Relaxed structures: Pnma Ni2Si(100) on Fm-3m Al(111)

4 cells of Ni2Si(100) on 15 of Al(111), with [02-1] along [3-41]; the film is strained by +0.5% and −1.2% in the plane and +0.9% along its normal. The learned potential PET-MAD placed the film on the substrate, for up to three pairs of terminations. DFT then relaxed up to 6 Å on each side of the interface, with the rest of the substrate held and the rest of the film rigid, and the same atoms of each slab alone.

The interface (90 Al, 80 Ni and 40 Si atoms), relaxed in r2SCAN+rVV10:
210
Lattice="-2.8127 9.7434 0 -9.8444 -2.4359 0 0 0 38.4" pbc="T T F"
Al -8.44 -1.633 7.049
Al -9.846 0.803 7.049
Al -7.034 0.803 7.049
Al -4.221 0.803 7.049
Al -1.408 0.803 7.049
Al -11.252 3.239 7.049
Al -8.44 3.239 7.049
Al -5.627 3.239 7.049
Al -2.814 3.239 7.049
Al -9.846 5.675 7.049
Al -7.034 5.675 7.049
Al -4.221 5.675 7.049
Al -8.44 8.111 7.049
Al -5.627 8.11 7.049
Al -2.814 8.11 7.049
Al -9.843 -0.816 9.368
Al -7.03 -0.816 9.368
Al -4.217 -0.816 9.368
Al -8.437 1.62 9.368
Al -5.624 1.62 9.368
Al -2.811 1.62 9.368
Al -9.843 4.056 9.368
Al -7.03 4.056 9.368
Al -4.217 4.056 9.368
Al -1.405 4.056 9.368
Al -11.249 6.492 9.368
Al -8.437 6.492 9.368
Al -5.624 6.492 9.368
Al -2.811 6.492 9.368
Al -4.217 8.927 9.368
Al -8.438 0 11.664
Al -5.625 0 11.664
Al -2.813 0 11.664
Al 0 0 11.664
Al -9.844 2.436 11.664
Al -7.032 2.436 11.664
Al -4.219 2.436 11.664
Al -1.406 2.436 11.664
Al -11.251 4.872 11.664
Al -8.438 4.872 11.664
Al -5.625 4.872 11.664
Al -2.813 4.872 11.664
Al -9.844 7.308 11.664
Al -7.032 7.308 11.664
Al -4.219 7.308 11.664
Al -8.438 -1.624 13.961
Al -9.844 0.812 13.961
Al -7.032 0.812 13.961
Al -4.219 0.812 13.961
Al -1.406 0.812 13.961
Al -11.251 3.248 13.961
Al -8.438 3.248 13.961
Al -5.625 3.248 13.961
Al -2.813 3.248 13.961
Al -9.844 5.684 13.961
Al -7.032 5.684 13.961
Al -4.219 5.684 13.961
Al -8.438 8.119 13.961
Al -5.625 8.12 13.961
Al -2.813 8.12 13.961
Al -4.192 4.068 16.196
Al -1.414 4.079 16.245
Al -9.812 4.17 16.167
Al -8.417 6.469 16.225
Al -4.275 8.901 16.213
Al -7.117 -0.841 16.265
Al -4.287 -0.816 16.297
Al -8.445 1.542 16.309
Al -2.887 1.609 16.316
Al -6.968 4.016 16.264
Al -11.302 6.473 16.3
Al -2.803 6.508 16.328
Al -5.633 1.605 16.43
Al -5.594 6.486 16.38
Al -9.941 -0.859 16.827
Al -9.823 2.779 18.255
Al -7.388 7.353 18.513
Al -8.129 -1.878 18.586
Al -2.513 0.067 18.57
Al -7.045 2.428 18.646
Al -1.832 2.77 18.587
Al -5.173 4.42 18.608
Al -8.187 4.882 18.566
Al -3.011 8.586 18.583
Al -6.041 -0.284 18.749
Al -2.551 5.484 18.876
Al -4.446 1.8 19.122
Al -5.022 7.145 19.287
Al -10.611 5.153 19.406
Al -8.963 0.732 19.475
Ni -0.393 1.152 19.579
Ni -3.321 3.672 20.108
Ni -6.567 5.579 20.111
Ni -9.264 7.315 20.058
Ni -3.982 -0.75 20.276
Ni -10.134 2.863 20.549
Ni -3.059 7.13 20.525
Ni -6.816 1.018 20.553
Ni -2.582 1.37 20.77
Ni -5.662 3.217 20.807
Ni -11.7 6.81 20.853
Ni -8.829 5.038 21.101
Si -4.223 9.173 21.113
Si -1.304 3.23 21.232
Si -4.531 5.223 21.234
Si -7.966 -0.939 21.262
Si -7.858 3.021 21.349
Si -7.596 7.018 21.49
Si -4.674 1.239 21.693
Ni -5.376 7.258 21.796
Ni -8.964 1.046 21.92
Si -10.981 4.839 21.912
Ni -2.32 5.236 21.894
Ni -5.785 -0.728 21.983
Ni -0.419 1.227 22.327
Ni -3.555 3.132 22.479
Ni -6.665 4.96 22.486
Ni -9.821 6.889 22.529
Ni -3.184 -0.19 22.794
Ni -6.567 1.754 22.92
Ni -3.106 7.937 22.873
Ni -9.556 3.419 22.951
Ni -7.77 -0.506 23.539
Ni -1.087 3.721 23.503
Ni -4.241 5.588 23.495
Ni -7.385 7.434 23.646
Si -2.207 1.757 23.749
Si -5.371 3.607 23.796
Si -8.535 5.419 23.756
Si -11.732 7.286 23.775
Si -2.035 5.739 24.075
Si -5.169 7.597 24.081
Si -5.568 -0.34 24.171
Si -8.718 1.49 24.154
Ni -4.41 1.593 24.332
Ni -10.761 5.277 24.328
Ni -1.257 -0.176 24.432
Ni -7.564 3.464 24.427
Ni -9.848 -0.462 24.919
Ni -3.161 3.795 24.926
Ni -6.298 5.631 24.941
Ni -9.512 7.444 24.961
Ni -3.648 -0.713 25.372
Ni -6.824 1.107 25.387
Ni -10.023 2.931 25.381
Ni -3.299 7.171 25.359
Ni -2.406 1.45 26.034
Ni -5.57 3.277 26.034
Ni -8.734 5.104 26.034
Ni -11.899 6.93 26.034
Si -7.946 -0.834 26.244
Si -1.266 3.429 26.244
Si -4.43 5.256 26.244
Si -7.595 7.082 26.244
Si -4.606 1.297 26.626
Si -7.77 3.124 26.626
Si -10.934 4.951 26.626
Si -4.254 9.214 26.626
Ni -5.748 -0.686 26.849
Ni -8.912 1.141 26.849
Ni -2.232 5.403 26.849
Ni -5.396 7.23 26.849
Ni -10.144 -0.989 27.409
Ni -3.464 3.273 27.409
Ni -6.628 5.1 27.409
Ni -9.793 6.927 27.409
Ni -3.389 -0.249 27.826
Ni -6.553 1.578 27.826
Ni -9.717 3.405 27.826
Ni -3.037 7.668 27.826
Ni -7.763 -0.519 28.527
Ni -1.083 3.744 28.527
Ni -4.247 5.571 28.527
Ni -7.411 7.398 28.527
Si -2.232 1.753 28.619
Si -5.396 3.58 28.619
Si -8.56 5.407 28.619
Si -11.724 7.234 28.619
Ni -1.261 -0.219 29.134
Ni -4.425 1.608 29.134
Ni -7.59 3.435 29.134
Ni -10.754 5.262 29.134
Si -5.58 -0.392 29.159
Si -8.744 1.435 29.159
Si -2.064 5.698 29.159
Si -5.228 7.525 29.159
Ni -9.902 -0.571 29.911
Ni -3.222 3.691 29.911
Ni -6.387 5.518 29.911
Ni -9.551 7.345 29.911
Ni -3.565 -0.554 30.324
Ni -6.729 1.273 30.324
Ni -9.894 3.1 30.324
Ni -3.214 7.363 30.324
Ni -2.375 1.505 30.888
Ni -5.54 3.332 30.888
Ni -8.704 5.159 30.888
Ni -11.868 6.985 30.888
Si -7.904 -0.762 31.028
Si -1.224 3.5 31.028
Si -4.388 5.327 31.028
Si -7.553 7.154 31.028
Si -4.589 1.325 31.414
Si -7.753 3.151 31.414
Si -10.917 4.978 31.414
Si -4.237 9.241 31.414
Ni -5.728 -0.647 31.487
Ni -8.892 1.18 31.487
Ni -2.212 5.443 31.487
Ni -5.377 7.27 31.487

The strained slab of Pnma Ni2Si(100) alone (80 Ni and 40 Si atoms), relaxed in r2SCAN+rVV10:
120
Lattice="-2.8127 9.7434 0 -9.8444 -2.4359 0 0 0 25.6" pbc="T T F"
Ni -10.04 -0.802 7.153
Ni -3.36 3.462 7.153
Ni -6.524 5.288 7.153
Ni -9.688 7.115 7.153
Ni -3.622 -0.645 7.455
Ni -6.785 1.182 7.456
Ni -9.95 3.009 7.456
Ni -3.269 7.272 7.455
Si -7.919 -0.781 7.919
Si -1.238 3.482 7.92
Si -4.402 5.309 7.92
Si -7.566 7.136 7.919
Si -4.595 1.322 8.007
Si -7.759 3.149 8.004
Si -10.923 4.976 8.006
Si -4.243 9.24 8
Ni -2.394 1.481 8.255
Ni -5.558 3.308 8.255
Ni -8.722 5.135 8.256
Ni -11.887 6.962 8.256
Ni -5.752 -0.682 8.658
Ni -8.916 1.145 8.658
Ni -2.236 5.408 8.658
Ni -5.4 7.236 8.657
Ni -10.133 -0.963 9.501
Ni -3.453 3.3 9.501
Ni -6.617 5.127 9.501
Ni -9.782 6.953 9.501
Ni -3.338 -0.153 9.852
Ni -6.501 1.673 9.852
Ni -9.666 3.5 9.852
Ni -2.985 7.763 9.852
Ni -7.759 -0.504 10.312
Ni -10.923 1.324 10.312
Ni -4.242 5.586 10.312
Ni -7.407 7.413 10.312
Si -2.225 1.772 10.656
Si -5.39 3.599 10.656
Si -8.554 5.426 10.656
Si -11.719 7.253 10.656
Si -5.538 -0.312 10.891
Si -8.702 1.515 10.891
Si -2.022 5.778 10.892
Si -5.186 7.605 10.891
Ni -1.247 -0.187 11.32
Ni -4.411 1.64 11.32
Ni -7.575 3.467 11.32
Ni -10.739 5.294 11.32
Ni -9.81 -0.402 11.863
Ni -3.13 3.86 11.863
Ni -6.295 5.688 11.863
Ni -9.459 7.514 11.863
Ni -3.682 -0.752 12.274
Ni -6.847 1.075 12.274
Ni -10.011 2.902 12.274
Ni -3.331 7.165 12.274
Ni -2.41 1.45 12.944
Ni -5.575 3.277 12.944
Ni -8.739 5.104 12.944
Ni -11.903 6.931 12.944
Si -7.951 -0.834 13.153
Si -1.27 3.429 13.153
Si -4.435 5.256 13.153
Si -7.599 7.083 13.153
Si -4.61 1.298 13.535
Si -7.775 3.125 13.535
Si -10.939 4.952 13.535
Si -4.259 9.214 13.535
Ni -5.752 -0.686 13.758
Ni -8.916 1.141 13.758
Ni -2.236 5.404 13.758
Ni -5.401 7.231 13.758
Ni -10.149 -0.989 14.319
Ni -3.468 3.274 14.319
Ni -6.633 5.101 14.319
Ni -9.797 6.928 14.319
Ni -3.393 -0.248 14.736
Ni -6.558 1.578 14.736
Ni -9.722 3.405 14.736
Ni -3.042 7.668 14.736
Ni -7.768 -0.519 15.437
Ni -1.087 3.744 15.437
Ni -4.252 5.571 15.437
Ni -7.416 7.398 15.437
Si -2.236 1.753 15.529
Si -5.4 3.58 15.529
Si -8.565 5.407 15.529
Si -11.729 7.234 15.529
Ni -1.266 -0.219 16.043
Ni -4.43 1.608 16.043
Ni -7.594 3.435 16.043
Ni -10.759 5.262 16.043
Si -5.584 -0.391 16.068
Si -8.748 1.435 16.068
Si -2.068 5.698 16.068
Si -5.232 7.525 16.068
Ni -9.907 -0.571 16.82
Ni -3.227 3.692 16.82
Ni -6.391 5.519 16.82
Ni -9.555 7.346 16.82
Ni -3.57 -0.553 17.233
Ni -6.734 1.274 17.233
Ni -9.898 3.1 17.233
Ni -3.218 7.363 17.233
Ni -2.38 1.505 17.797
Ni -5.544 3.332 17.797
Ni -8.708 5.159 17.797
Ni -11.873 6.986 17.797
Si -7.909 -0.762 17.937
Si -1.229 3.501 17.937
Si -4.393 5.328 17.937
Si -7.557 7.155 17.937
Si -4.593 1.325 18.323
Si -7.757 3.152 18.323
Si -10.922 4.979 18.323
Si -4.242 9.242 18.323
Ni -5.733 -0.646 18.396
Ni -8.897 1.181 18.396
Ni -2.217 5.443 18.396
Ni -5.381 7.27 18.396

The interface (90 Al, 80 Ni and 40 Si atoms), relaxed in r2SCAN+rVV10:
210
Lattice="-2.8127 9.7434 0 -9.8444 -2.4359 0 0 0 38.4" pbc="T T F"
Al -8.44 -1.633 6.863
Al -9.846 0.803 6.863
Al -7.034 0.803 6.863
Al -4.221 0.803 6.863
Al -1.408 0.803 6.863
Al -11.252 3.239 6.863
Al -8.44 3.239 6.863
Al -5.627 3.239 6.863
Al -2.814 3.239 6.863
Al -9.846 5.675 6.863
Al -7.034 5.675 6.863
Al -4.221 5.675 6.863
Al -8.44 8.111 6.863
Al -5.627 8.11 6.863
Al -2.814 8.11 6.863
Al -9.843 -0.816 9.181
Al -7.03 -0.816 9.181
Al -4.217 -0.816 9.181
Al -8.437 1.62 9.181
Al -5.624 1.62 9.181
Al -2.811 1.62 9.181
Al -9.843 4.056 9.181
Al -7.03 4.056 9.181
Al -4.217 4.056 9.181
Al -1.405 4.056 9.181
Al -11.249 6.492 9.181
Al -8.437 6.492 9.181
Al -5.624 6.492 9.181
Al -2.811 6.492 9.181
Al -4.217 8.927 9.181
Al -8.438 0 11.478
Al -5.625 0 11.478
Al -2.813 0 11.478
Al 0 0 11.478
Al -9.844 2.436 11.478
Al -7.032 2.436 11.478
Al -4.219 2.436 11.478
Al -1.406 2.436 11.478
Al -11.251 4.872 11.478
Al -8.438 4.872 11.478
Al -5.625 4.872 11.478
Al -2.813 4.872 11.478
Al -9.844 7.308 11.478
Al -7.032 7.308 11.478
Al -4.219 7.308 11.478
Al -8.438 -1.624 13.774
Al -9.844 0.812 13.774
Al -7.032 0.812 13.774
Al -4.219 0.812 13.774
Al -1.406 0.812 13.774
Al -11.251 3.248 13.774
Al -8.438 3.248 13.774
Al -5.625 3.248 13.774
Al -2.813 3.248 13.774
Al -9.844 5.684 13.774
Al -7.032 5.684 13.774
Al -4.219 5.684 13.774
Al -8.438 8.119 13.774
Al -5.625 8.12 13.774
Al -2.813 8.12 13.774
Al -7.037 -0.811 16.015
Al -8.481 1.634 16.023
Al -5.609 1.632 16.044
Al -4.218 4.04 16.03
Al -7.052 4.109 16.046
Al -11.233 6.5 16.033
Al -2.8 6.472 16.011
Al -9.882 -0.798 16.069
Al -1.415 4.027 16.141
Al -9.802 4.057 16.137
Al -5.668 6.506 16.07
Al -4.227 8.957 16.081
Al -4.196 -0.823 16.151
Al -2.798 1.605 16.234
Al -8.444 6.53 16.16
Al -5.817 0.072 18.224
Al -7.07 2.525 18.209
Al -4.164 7.257 18.199
Al -8.517 -0.032 18.264
Al -0.013 0.024 18.322
Al -11.238 4.913 18.263
Al -2.858 4.881 18.308
Al -4.285 2.507 18.374
Al -5.679 4.92 18.354
Al -9.896 7.313 18.399
Al -9.967 2.328 18.534
Al -8.427 4.997 18.614
Al -2.824 0.068 18.726
Al -6.996 7.46 18.748
Al -1.504 2.37 19.245
Ni -8.178 1.563 20.026
Ni -11.455 3.474 20.085
Ni -4.825 -0.337 20.209
Ni -6.941 3.851 20.247
Ni -5.005 7.883 20.206
Ni -10.118 5.681 20.3
Ni -0.803 0.28 20.511
Ni -3.671 1.934 20.555
Si -2.59 7.973 20.731
Si -9.229 -0.401 20.824
Si -5.941 1.786 20.779
Si -2.821 4.028 20.822
Si -9.196 3.617 20.939
Si -5.884 5.754 20.891
Si -9.03 7.564 20.909
Ni -10.33 1.63 21.235
Ni -3.686 6.052 21.435
Ni -7.056 -0.127 21.461
Si -2.865 -0.006 21.476
Ni -6.89 7.65 21.634
Ni -4.943 3.734 21.916
Ni -8.116 5.471 21.912
Ni -11.264 7.36 21.907
Ni -1.667 2.068 22.012
Ni -7.745 2.379 22.367
Ni -11.023 4.263 22.387
Ni -4.779 0.591 22.518
Ni -4.176 8.39 22.496
Ni -9.088 0.176 23.017
Ni -2.401 4.439 23.01
Ni -5.562 6.238 23.145
Ni -8.767 8.085 23.162
Si -0.365 0.629 23.3
Si -3.563 2.475 23.291
Si -6.721 4.273 23.308
Si -9.882 6.093 23.288
Si -10.033 2.19 23.449
Si -3.331 6.427 23.642
Si -6.905 0.366 23.665
Si -6.536 8.245 23.758
Ni -2.579 0.484 23.875
Ni -8.936 4.09 23.905
Ni -5.767 2.32 23.959
Ni -12.049 5.949 23.965
Ni -8.04 -1.612 24.457
Ni -1.309 2.687 24.457
Ni -4.475 4.458 24.455
Ni -7.69 6.248 24.452
Ni -5.006 -0.037 24.939
Ni -8.219 1.781 24.884
Ni -11.298 3.555 24.884
Ni -4.626 7.863 24.931
Ni -0.584 0.284 25.564
Ni -3.748 2.111 25.564
Ni -6.913 3.938 25.564
Ni -10.077 5.764 25.564
Si -9.289 -0.173 25.773
Si -2.608 4.09 25.773
Si -5.773 5.917 25.773
Si -8.937 7.743 25.773
Si -2.784 0.132 26.156
Si -5.949 1.958 26.156
Si -9.113 3.785 26.156
Si -2.433 8.048 26.156
Ni -7.088 -0.02 26.364
Ni -10.252 1.806 26.364
Ni -3.572 6.069 26.364
Ni -6.736 7.896 26.364
Ni -1.642 2.109 26.926
Ni -4.806 3.936 26.926
Ni -7.97 5.763 26.926
Ni -11.135 7.59 26.926
Ni -4.728 0.42 27.381
Ni -7.892 2.247 27.381
Ni -11.056 4.074 27.381
Ni -4.376 8.336 27.381
Ni -9.11 0.133 28.022
Ni -2.43 4.396 28.022
Ni -5.594 6.223 28.022
Ni -8.759 8.05 28.022
Si -0.414 0.581 28.118
Si -3.578 2.407 28.118
Si -6.743 4.234 28.118
Si -9.907 6.061 28.118
Si -6.93 0.255 28.679
Ni -2.618 0.416 28.723
Si -10.094 2.082 28.679
Ni -5.783 2.243 28.723
Ni -8.947 4.07 28.723
Ni -12.111 5.897 28.723
Si -3.414 6.344 28.679
Si -6.578 8.171 28.679
Ni -8.068 -1.716 29.356
Ni -1.388 2.547 29.356
Ni -4.553 4.374 29.356
Ni -7.717 6.201 29.356
Ni -4.979 -0.018 29.884
Ni -8.144 1.809 29.884
Ni -11.308 3.636 29.884
Ni -4.628 7.899 29.884
Ni -0.615 0.234 30.348
Ni -3.779 2.061 30.348
Ni -6.943 3.888 30.348
Ni -10.108 5.715 30.348
Si -9.355 -0.289 30.96
Ni -7.127 -0.085 31.048
Si -2.817 0.07 31.024
Ni -10.291 1.742 31.048
Si -5.982 1.897 31.024
Si -9.146 3.724 31.024
Si -2.675 3.974 30.96
Si -5.839 5.801 30.96
Ni -3.611 6.005 31.048
Si -9.003 7.628 30.96
Ni -6.775 7.831 31.048
Si -2.466 7.986 31.024
Ni -1.706 1.996 31.671
Ni -4.87 3.823 31.671
Ni -8.034 5.65 31.671
Ni -11.199 7.477 31.671

The strained slab of Pnma Ni2Si(100) alone (80 Ni and 40 Si atoms), relaxed in r2SCAN+rVV10:
120
Lattice="-2.8127 9.7434 0 -9.8444 -2.4359 0 0 0 25.6" pbc="T T F"
Ni -5.027 -0.107 7.026
Ni -8.194 1.721 7.026
Ni -11.356 3.546 7.026
Ni -4.678 7.81 7.026
Si -2.83 0.048 7.635
Si -5.995 1.873 7.631
Si -9.158 3.702 7.635
Si -2.479 7.962 7.63
Si -9.295 -0.188 7.653
Ni -0.598 0.256 7.688
Ni -3.764 2.084 7.688
Ni -6.927 3.91 7.688
Si -2.614 4.074 7.653
Ni -10.093 5.738 7.688
Si -5.779 5.901 7.653
Si -8.943 7.728 7.653
Ni -7.097 -0.036 8.325
Ni -10.261 1.79 8.327
Ni -3.581 6.053 8.325
Ni -6.746 7.88 8.326
Ni -1.622 2.14 8.837
Ni -4.785 3.968 8.838
Ni -7.95 5.794 8.837
Ni -11.114 7.622 8.838
Ni -4.686 0.487 9.361
Ni -7.849 2.314 9.361
Ni -11.014 4.141 9.361
Ni -4.333 8.403 9.361
Ni -9.095 0.158 9.949
Ni -2.415 4.42 9.949
Ni -5.579 6.247 9.949
Ni -8.743 8.074 9.949
Si -0.4 0.601 10.068
Si -3.565 2.429 10.068
Si -6.729 4.255 10.068
Si -9.893 6.082 10.068
Si -6.873 0.351 10.516
Si -10.038 2.177 10.518
Si -3.358 6.44 10.516
Si -6.522 8.267 10.517
Ni -2.573 0.491 10.77
Ni -5.737 2.318 10.77
Ni -8.902 4.145 10.769
Ni -12.066 5.972 10.77
Ni -8.01 -1.617 11.335
Ni -1.331 2.645 11.334
Ni -4.495 4.473 11.335
Ni -7.659 6.299 11.334
Ni -4.99 -0.041 11.794
Ni -8.154 1.786 11.794
Ni -11.319 3.613 11.794
Ni -4.638 7.876 11.794
Ni -0.571 0.305 12.411
Ni -3.735 2.131 12.411
Ni -6.899 3.958 12.411
Ni -10.063 5.785 12.411
Si -9.275 -0.152 12.621
Si -2.595 4.11 12.621
Si -5.759 5.937 12.621
Si -8.924 7.764 12.621
Si -2.771 0.152 13.003
Si -5.935 1.979 13.003
Si -9.099 3.806 13.003
Si -2.419 8.069 13.003
Ni -7.074 0 13.211
Ni -10.239 1.827 13.211
Ni -3.558 6.09 13.211
Ni -6.723 7.917 13.211
Ni -1.628 2.13 13.773
Ni -4.793 3.957 13.773
Ni -7.957 5.783 13.773
Ni -11.121 7.61 13.773
Ni -4.714 0.44 14.228
Ni -7.878 2.267 14.228
Ni -11.043 4.094 14.228
Ni -4.362 8.357 14.228
Ni -9.097 0.154 14.869
Ni -2.417 4.417 14.869
Ni -5.581 6.244 14.869
Ni -8.745 8.071 14.869
Si -0.401 0.601 14.965
Si -3.565 2.428 14.965
Si -6.729 4.255 14.965
Si -9.893 6.082 14.965
Si -6.916 0.276 15.526
Si -10.081 2.103 15.526
Si -3.401 6.365 15.526
Si -6.565 8.192 15.526
Ni -2.605 0.437 15.57
Ni -5.769 2.264 15.57
Ni -8.933 4.091 15.57
Ni -12.098 5.918 15.57
Ni -8.055 -1.695 16.203
Ni -1.375 2.568 16.203
Ni -4.539 4.395 16.203
Ni -7.703 6.222 16.203
Ni -4.966 0.003 16.732
Ni -8.13 1.83 16.732
Ni -11.294 3.657 16.732
Ni -4.614 7.919 16.732
Ni -0.601 0.255 17.195
Ni -3.765 2.082 17.195
Ni -6.93 3.909 17.195
Ni -10.094 5.736 17.195
Si -9.341 -0.268 17.807
Si -2.661 3.995 17.807
Si -5.825 5.821 17.807
Si -8.99 7.648 17.807
Ni -7.113 -0.064 17.895
Si -2.804 0.091 17.871
Ni -10.278 1.763 17.895
Si -5.968 1.918 17.871
Si -9.132 3.745 17.871
Ni -3.598 6.025 17.895
Ni -6.762 7.852 17.895
Si -2.452 8.007 17.871
Ni -1.692 2.017 18.519
Ni -4.857 3.844 18.519
Ni -8.021 5.671 18.519
Ni -11.185 7.498 18.519

The interface (90 Al, 80 Ni and 40 Si atoms), relaxed in r2SCAN+rVV10:
210
Lattice="-2.8127 9.7434 0 -9.8444 -2.4359 0 0 0 38.4" pbc="T T F"
Al -8.44 -1.633 6.862
Al -9.846 0.803 6.862
Al -7.034 0.803 6.862
Al -4.221 0.803 6.862
Al -1.408 0.803 6.862
Al -11.252 3.239 6.862
Al -8.44 3.239 6.862
Al -5.627 3.239 6.862
Al -2.814 3.239 6.862
Al -9.846 5.675 6.862
Al -7.034 5.675 6.862
Al -4.221 5.675 6.862
Al -8.44 8.111 6.862
Al -5.627 8.11 6.862
Al -2.814 8.11 6.862
Al -9.843 -0.816 9.181
Al -7.03 -0.816 9.181
Al -4.217 -0.816 9.181
Al -8.437 1.62 9.181
Al -5.624 1.62 9.181
Al -2.811 1.62 9.181
Al -9.843 4.056 9.181
Al -7.03 4.056 9.181
Al -4.217 4.056 9.181
Al -1.405 4.056 9.181
Al -11.249 6.492 9.181
Al -8.437 6.492 9.181
Al -5.624 6.492 9.181
Al -2.811 6.492 9.181
Al -4.217 8.927 9.181
Al -8.438 0 11.477
Al -5.625 0 11.477
Al -2.813 0 11.477
Al 0 0 11.477
Al -9.844 2.436 11.477
Al -7.032 2.436 11.477
Al -4.219 2.436 11.477
Al -1.406 2.436 11.477
Al -11.251 4.872 11.477
Al -8.438 4.872 11.477
Al -5.625 4.872 11.477
Al -2.813 4.872 11.477
Al -9.844 7.308 11.477
Al -7.032 7.308 11.477
Al -4.219 7.308 11.477
Al -8.438 -1.624 13.774
Al -9.844 0.812 13.774
Al -7.032 0.812 13.774
Al -4.219 0.812 13.774
Al -1.406 0.812 13.774
Al -11.251 3.248 13.774
Al -8.438 3.248 13.774
Al -5.625 3.248 13.774
Al -2.813 3.248 13.774
Al -9.844 5.684 13.774
Al -7.032 5.684 13.774
Al -4.219 5.684 13.774
Al -8.438 8.119 13.774
Al -5.625 8.12 13.774
Al -2.813 8.12 13.774
Al -7.075 -0.832 16.014
Al -4.211 -0.762 16.019
Al -1.415 4.004 16.004
Al -2.827 6.546 16.046
Al -9.84 -0.832 16.08
Al -8.414 1.608 16.103
Al -5.638 1.67 16.129
Al -2.875 1.658 16.072
Al -9.82 4.04 16.07
Al -4.251 4.07 16.076
Al -11.271 6.478 16.065
Al -8.439 6.467 16.073
Al -5.615 6.505 16.103
Al -4.238 8.937 16.108
Al -7.061 4.077 16.21
Al -5.756 -0.08 18.201
Al -9.862 2.31 18.227
Al -2.744 4.941 18.189
Al -7.016 7.396 18.222
Al -1.476 2.391 18.311
Al -11.061 4.834 18.343
Al -9.835 7.211 18.283
Al -2.914 0.151 18.358
Al -2.864 9.694 18.383
Al -8.49 -0.082 18.481
Al -5.562 4.953 18.466
Al -4.175 7.375 18.53
Al -7.005 2.445 18.553
Al -8.306 4.86 19.015
Al -4.322 2.544 19.085
Ni -7.011 -1.142 20.186
Ni -10.09 0.676 20.208
Ni -3.687 4.698 20.276
Ni -6.74 6.425 20.29
Si -2.469 6.616 20.415
Si -5.666 8.449 20.402
Si -5.824 0.771 20.541
Si -9.012 2.675 20.534
Si -9.236 -1.409 20.689
Ni -3.363 8.743 20.68
Ni -3.549 0.867 20.758
Si -2.409 2.919 20.832
Ni -10.105 4.677 20.753
Si -8.898 6.657 20.87
Ni -6.856 2.663 21.052
Si -5.748 4.619 21.089
Ni -11.227 2.446 21.614
Ni -4.576 6.662 21.59
Ni -7.712 8.527 21.611
Ni -8.087 0.555 21.657
Ni -1.267 1.323 21.982
Ni -4.448 3.01 21.989
Ni -7.803 4.901 21.984
Ni -10.862 6.86 21.985
Ni -2.233 7.098 22.622
Ni -5.365 8.907 22.614
Si -6.877 -0.996 22.834
Si -10.049 0.834 22.829
Ni -5.744 0.989 22.776
Ni -8.896 2.795 22.777
Si -3.363 5.088 22.811
Si -6.539 6.917 22.805
Si -3.507 1.124 23.14
Si -9.899 4.807 23.138
Si -3.178 9.079 23.073
Si -6.704 2.967 23.33
Ni -9.078 -1.138 23.449
Ni -2.384 3.124 23.428
Ni -5.552 4.962 23.433
Ni -8.726 6.782 23.419
Ni -4.644 -0.827 24.077
Ni -7.853 0.968 24.123
Ni -11.018 2.856 24.08
Ni -4.309 7.12 24.058
Ni -1.64 0.748 24.456
Ni -4.768 2.59 24.491
Ni -8.002 4.451 24.492
Ni -11.157 6.244 24.457
Ni -7.075 -1.345 25.109
Ni -10.25 0.489 25.107
Ni -3.558 4.761 25.097
Ni -6.723 6.586 25.092
Si -5.923 0.64 25.311
Si -9.106 2.476 25.311
Si -2.422 6.748 25.312
Si -5.571 8.564 25.313
Si -9.274 -1.48 25.708
Si -2.594 2.783 25.708
Si -5.758 4.61 25.708
Si -8.922 6.437 25.708
Ni -3.733 0.804 25.917
Ni -6.898 2.631 25.917
Ni -10.062 4.458 25.917
Ni -3.382 8.721 25.917
Ni -8.136 0.468 26.54
Ni -1.455 4.73 26.54
Ni -4.62 6.557 26.54
Ni -7.784 8.384 26.54
Ni -1.343 1.294 26.935
Ni -4.508 3.121 26.935
Ni -7.672 4.947 26.935
Ni -10.836 6.774 26.935
Ni -5.752 0.955 27.55
Ni -8.916 2.782 27.55
Ni -2.236 7.044 27.55
Ni -5.4 8.871 27.55
Si -6.89 -1.021 27.818
Si -10.055 0.806 27.818
Si -3.374 5.069 27.818
Si -6.539 6.896 27.818
Si -3.569 1.083 28.194
Si -6.733 2.91 28.194
Si -9.898 4.737 28.194
Si -3.217 8.999 28.194
Ni -9.095 -1.181 28.42
Ni -2.415 3.081 28.42
Ni -5.579 4.908 28.42
Ni -8.743 6.735 28.42
Ni -4.686 -0.855 28.98
Ni -7.851 0.972 28.98
Ni -11.015 2.799 28.98
Ni -4.335 7.062 28.98
Ni -1.605 0.83 29.315
Ni -4.769 2.657 29.315
Ni -7.934 4.484 29.315
Ni -11.098 6.311 29.315
Ni -7.076 -1.34 30.077
Ni -10.24 0.486 30.077
Ni -3.56 4.749 30.077
Ni -6.724 6.576 30.077
Ni -3.731 0.802 30.585
Ni -6.895 2.629 30.585
Ni -10.06 4.456 30.585
Ni -3.379 8.719 30.585
Si -5.94 0.627 30.7
Si -9.105 2.454 30.7
Si -2.425 6.717 30.7
Si -5.589 8.544 30.7
Si -9.254 -1.458 30.785
Si -2.574 2.805 30.785
Si -5.738 4.632 30.785
Si -8.903 6.459 30.785
Ni -8.128 0.49 31.348
Ni -1.448 4.753 31.348
Ni -4.612 6.58 31.348
Ni -7.777 8.407 31.348
Ni -1.498 1.015 31.641
Ni -4.663 2.842 31.641
Ni -7.827 4.669 31.641
Ni -10.991 6.496 31.641
